Relaxed point defects in NbC (Fm-3m)

Each is one defect in a periodic cell, named by the atoms that it adds and removes. Nearby atoms may have rearranged, and its site needn't be the most stable one. Unless it was free, the lattice is the bulk crystal's, which may come from another functional.

As in place of one C atom (AsC26Nb27), relaxed in r2SCAN:
54
Lattice="6.7226 0 -6.7226 -6.7226 -6.7226 0 0 6.7226 -6.7226" pbc="T T T"
Nb -0.001 -2.221 -11.213
Nb -2.218 -0.005 -11.213
C -0.001 -0.002 -11.199
As 2.264 2.26 -11.19
C 4.483 4.481 -11.201
Nb -2.225 -2.227 -8.952
C -0.001 -2.243 -8.966
C -2.242 -0.003 -8.965
C 2.249 -0.001 -8.963
C 0 2.247 -8.963
C 4.483 2.246 -8.964
C 2.248 4.481 -8.964
Nb -0.001 -4.493 -8.945
Nb 2.231 -2.22 -8.944
Nb -4.493 -0.004 -8.945
Nb 0.003 0 -8.95
Nb -2.218 2.231 -8.944
Nb 2.224 2.225 -8.748
Nb -2.218 -4.492 -6.73
C -0.001 -4.475 -6.725
Nb -4.493 -2.221 -6.73
C -2.241 -2.243 -6.725
Nb 0.003 -2.225 -6.724
C 2.249 -2.241 -6.724
C -4.472 -0.002 -6.725
Nb -2.222 0 -6.724
C 0 -0.001 -6.723
Nb 2.229 -0.003 -6.728
C 4.479 -0.002 -6.724
C -2.239 2.246 -6.723
Nb 0 2.229 -6.728
C 2.256 2.252 -6.659
C -0.001 4.478 -6.724
Nb -4.477 -4.479 -4.48
C -2.284 -4.471 -4.474
Nb -0.183 -4.498 -4.495
C -4.467 -2.287 -4.474
Nb -2.218 -2.22 -4.489
C 0 -2.241 -4.477
Nb 2.224 -2.021 -4.494
Nb -4.499 -0.187 -4.495
C -2.239 -0.001 -4.478
Nb 0.001 -0.002 -4.491
C 2.256 0.067 -4.473
Nb -2.017 2.225 -4.494
C 0.07 2.253 -4.473
C -4.467 -4.471 -2.29
C -2.24 -2.241 -2.241
Nb 0.004 -2.226 -2.228
Nb -2.223 0.001 -2.228
C -0.001 -0.002 -2.245
Nb -4.499 -4.498 -0.192
Nb -2.224 -2.226 -0.001
Nb 0.003 0 -0.002
